Relaxed crystal structures

La2SbN (P4/nmm), relaxed in r2SCAN:
{"group": "P4/nmm", "origin": 2, "cell": {"a": 4.795, "c": 9.463}, "sites": [["La", "2a", 0.75, 0.25, 0], ["La", "2c", 0.25, 0.25, 0.3293], ["N", "2c", 0.25, 0.25, 0.0896], ["Sb", "2c", 0.25, 0.25, 0.7006]]}

La2AsN (P21/m), relaxed in r2SCAN:
{"group": "P2_1/m", "cell": {"a": 4.849, "b": 4.483, "c": 9.192, "beta": 93.6}, "sites": [["La", "2e", 0.7328, 0.25, 0.0151], ["La", "2e", 0.2422, 0.25, 0.3416], ["N", "2e", 0.2024, 0.25, 0.0922], ["As", "2e", 0.2875, 0.25, 0.6938]]}

La2SbN (P21/m), relaxed in r2SCAN:
{"group": "P2_1/m", "cell": {"a": 4.873, "b": 4.707, "c": 9.485, "beta": 92.63}, "sites": [["La", "2e", 0.7393, 0.25, 0.0037], ["La", "2e", 0.2409, 0.25, 0.3297], ["N", "2e", 0.2112, 0.25, 0.0884], ["Sb", "2e", 0.2689, 0.25, 0.6986]]}

Ac2SbN (P21/m), relaxed in r2SCAN:
{"group": "P2_1/m", "cell": {"a": 5.052, "b": 4.872, "c": 9.853, "beta": 92.45}, "sites": [["Ac", "2e", 0.7392, 0.25, 0.0052], ["Ac", "2e", 0.2414, 0.25, 0.3319], ["N", "2e", 0.2146, 0.25, 0.0889], ["Sb", "2e", 0.2673, 0.25, 0.6996]]}

La2SbN (Cmcm), relaxed in r2SCAN:
{"group": "Cmcm", "cell": {"a": 4.25, "b": 14.679, "c": 7.171}, "sites": [["La", "4a", 0, 0, 0], ["La", "4c", 0, 0.31, 0.25], ["Sb", "4c", 0, 0.6285, 0.25], ["N", "4c", 0, 0.8894, 0.25]]}

La4AsN3 (Pmmn), relaxed in r2SCAN:
{"group": "Pmmn", "origin": 2, "cell": {"a": 3.931, "b": 5.158, "c": 17.183}, "sites": [["La", "2a", 0.25, 0.25, 0.0506], ["La", "2a", 0.25, 0.25, 0.2649], ["La", "2a", 0.25, 0.25, 0.8293], ["La", "2b", 0.25, 0.75, 0.4068], ["As", "2b", 0.25, 0.75, 0.5885], ["N", "2b", 0.25, 0.75, 0.0437], ["N", "2b", 0.25, 0.75, 0.2624], ["N", "2b", 0.25, 0.75, 0.8265]]}

Ac2AsN (P21/m), relaxed in r2SCAN:
{"group": "P2_1/m", "cell": {"a": 5.121, "b": 4.56, "c": 9.611, "beta": 92.9}, "sites": [["Ac", "2e", 0.7382, 0.25, 0.0307], ["Ac", "2e", 0.2474, 0.25, 0.3422], ["N", "2e", 0.2082, 0.25, 0.0921], ["As", "2e", 0.2834, 0.25, 0.6911]]}

La4AsN3 (Pmmn), relaxed in r2SCAN:
{"group": "Pmmn", "origin": 2, "cell": {"a": 4.224, "b": 5.22, "c": 16.978}, "sites": [["La", "2a", 0.25, 0.25, 0.0372], ["La", "2a", 0.25, 0.25, 0.5906], ["La", "2b", 0.25, 0.75, 0.1885], ["La", "2b", 0.25, 0.75, 0.7392], ["As", "2a", 0.25, 0.25, 0.4061], ["N", "2a", 0.25, 0.25, 0.1818], ["N", "2a", 0.25, 0.25, 0.7315], ["N", "2b", 0.25, 0.75, 0.0418]]}

ThMgSbN (P4/nmm), relaxed in r2SCAN:
{"group": "P4/nmm", "origin": 2, "cell": {"a": 4.283, "c": 9.796}, "sites": [["Th", "2c", 0.25, 0.25, 0.1086], ["Mg", "2b", 0.75, 0.25, 0.5], ["Sb", "2c", 0.25, 0.25, 0.6884], ["N", "2a", 0.75, 0.25, 0]]}

ThMgSbN (R-3m), relaxed in r2SCAN:
{"group": "R-3m", "cell": {"a": 4.313, "c": 34.247}, "sites": [["Th", "6c", 0, 0, 0.3738], ["N", "6c", 0, 0, 0.308], ["Sb", "6c", 0, 0, 0.1081], ["Mg", "6c", 0, 0, 0.1943]]}

ThMgSbN (P63mc), relaxed in r2SCAN:
{"group": "P6_3mc", "cell": {"a": 4.17, "c": 12.045}, "sites": [["Th", "2b", "1/3", "2/3", 0], ["N", "2a", 0, 0, 0.0459], ["Mg", "2a", 0, 0, 0.2145], ["Sb", "2b", "1/3", "2/3", 0.3165]]}
